Relaxed structures from a DFT study of atomic C adsorbed on Hf/N-terminated HfN(100)

They can include metastable forms and reference structures, such as a clean host or a free molecule. Learned potentials proposed many of the starting structures, and made any amorphous part.

A slab (CHf40N40), relaxed in rev-vdW-DF2 with the first 40 atoms held:
81
Lattice="10.1277 0 0 0 10.1277 0 0 0 22.5" pbc="T T F"
N 0.01 0 6
Hf 5.074 0 6
N 3.048 1.013 6
Hf 8.112 1.013 6
Hf 1.023 2.026 6
N 6.087 2.026 6
Hf 4.061 3.038 6
N 9.125 3.038 6
N 2.035 4.051 6
Hf 7.099 4.051 6
Hf 0.01 5.064 6
N 5.074 5.064 6
Hf 3.048 6.077 6
N 8.112 6.077 6
N 1.023 7.089 6
Hf 6.087 7.089 6
N 4.061 8.102 6
Hf 9.125 8.102 6
Hf 2.035 9.115 6
N 7.099 9.115 6
Hf 0.01 0 8.265
N 5.074 0 8.265
Hf 3.048 1.013 8.265
N 8.112 1.013 8.265
N 1.023 2.026 8.265
Hf 6.087 2.026 8.265
N 4.061 3.038 8.265
Hf 9.125 3.038 8.265
Hf 2.035 4.051 8.265
N 7.099 4.051 8.265
N 0.01 5.064 8.265
Hf 5.074 5.064 8.265
N 3.048 6.077 8.265
Hf 8.112 6.077 8.265
Hf 1.023 7.089 8.265
N 6.087 7.089 8.265
Hf 4.061 8.102 8.265
N 9.125 8.102 8.265
N 2.035 9.115 8.265
Hf 7.099 9.115 8.265
Hf 5.079 0.001 10.521
Hf 1.018 2.025 10.521
Hf 4.063 3.041 10.52
Hf 7.1 4.046 10.521
Hf 0.013 5.062 10.52
Hf 3.048 6.077 10.479
Hf 6.084 7.092 10.52
Hf 9.124 8.107 10.521
Hf 2.033 9.112 10.52
N 3.048 1.013 10.573
Hf 8.112 1.013 10.556
N 6.083 2.031 10.559
N 9.13 3.042 10.559
N 2.033 4.04 10.6
N 5.085 5.061 10.6
N 8.112 6.077 10.573
N 1.011 7.092 10.6
N 4.064 8.114 10.6
N 7.094 9.112 10.559
N 0.013 10.123 10.559
N 3.048 6.077 12.5
Hf 0 -0.001 12.713
Hf 3.048 1.013 12.715
Hf 6.097 2.026 12.713
Hf 9.126 3.028 12.713
Hf 8.112 6.077 12.715
Hf 7.099 9.125 12.713
N 4.062 3.023 12.822
Hf 2.043 4.07 12.812
Hf 5.055 5.071 12.812
N 10.122 5.063 12.822
Hf 1.042 7.082 12.812
N 6.102 7.09 12.822
Hf 4.054 8.083 12.812
N 2.035 9.13 12.822
N 8.112 1.013 12.888
N 1.031 2.045 12.853
N 7.08 4.059 12.853
N 9.145 8.094 12.853
N 5.066 10.108 12.853
C 3.048 6.077 13.91

A slab (CHf40N40), relaxed in rev-vdW-DF2 with the first 40 atoms held:
81
Lattice="10.1277 0 0 0 10.1277 0 0 0 22.5" pbc="T T F"
N 0.01 0 6
Hf 5.074 0 6
N 3.048 1.013 6
Hf 8.112 1.013 6
Hf 1.023 2.026 6
N 6.087 2.026 6
Hf 4.061 3.038 6
N 9.125 3.038 6
N 2.035 4.051 6
Hf 7.099 4.051 6
Hf 0.01 5.064 6
N 5.074 5.064 6
Hf 3.048 6.077 6
N 8.112 6.077 6
N 1.023 7.089 6
Hf 6.087 7.089 6
N 4.061 8.102 6
Hf 9.125 8.102 6
Hf 2.035 9.115 6
N 7.099 9.115 6
Hf 0.01 0 8.265
N 5.074 0 8.265
Hf 3.048 1.013 8.265
N 8.112 1.013 8.265
N 1.023 2.026 8.265
Hf 6.087 2.026 8.265
N 4.061 3.038 8.265
Hf 9.125 3.038 8.265
Hf 2.035 4.051 8.265
N 7.099 4.051 8.265
N 0.01 5.064 8.265
Hf 5.074 5.064 8.265
N 3.048 6.077 8.265
Hf 8.112 6.077 8.265
Hf 1.023 7.089 8.265
N 6.087 7.089 8.265
Hf 4.061 8.102 8.265
N 9.125 8.102 8.265
N 2.035 9.115 8.265
Hf 7.099 9.115 8.265
N 0.01 0 10.543
Hf 5.074 0.001 10.522
Hf 8.143 0.996 10.526
Hf 1.005 1.994 10.526
Hf 4.056 3.045 10.526
Hf 7.094 4.045 10.527
Hf 0.01 5.064 10.522
N 5.075 5.064 10.538
Hf 3.055 6.082 10.526
Hf 6.093 7.084 10.526
Hf 9.141 8.134 10.526
Hf 2.005 9.131 10.526
N 3.044 1.013 10.586
N 6.092 2.017 10.567
N 9.125 3.035 10.586
N 2.027 4.045 10.567
N 8.12 6.082 10.567
N 1.022 7.093 10.586
N 4.056 8.111 10.567
N 7.104 9.115 10.586
Hf 3.036 1.013 12.743
Hf 6.076 2.031 12.712
Hf 9.125 3.026 12.743
Hf 2.041 4.063 12.711
Hf 5.073 5.064 12.701
Hf 8.107 6.064 12.712
Hf 1.022 7.102 12.744
Hf 4.073 8.097 12.711
Hf 7.112 9.115 12.743
N 5.074 0 12.842
N 8.059 1.037 12.773
N 1.048 2.078 12.772
N 0.01 5.064 12.842
N 9.101 8.049 12.773
N 2.088 9.091 12.773
N 4.049 3.04 12.854
N 7.097 4.039 12.855
N 3.051 6.088 12.855
N 6.099 7.088 12.854
Hf 0.011 0.001 13.046
C 0.011 0.001 15.087
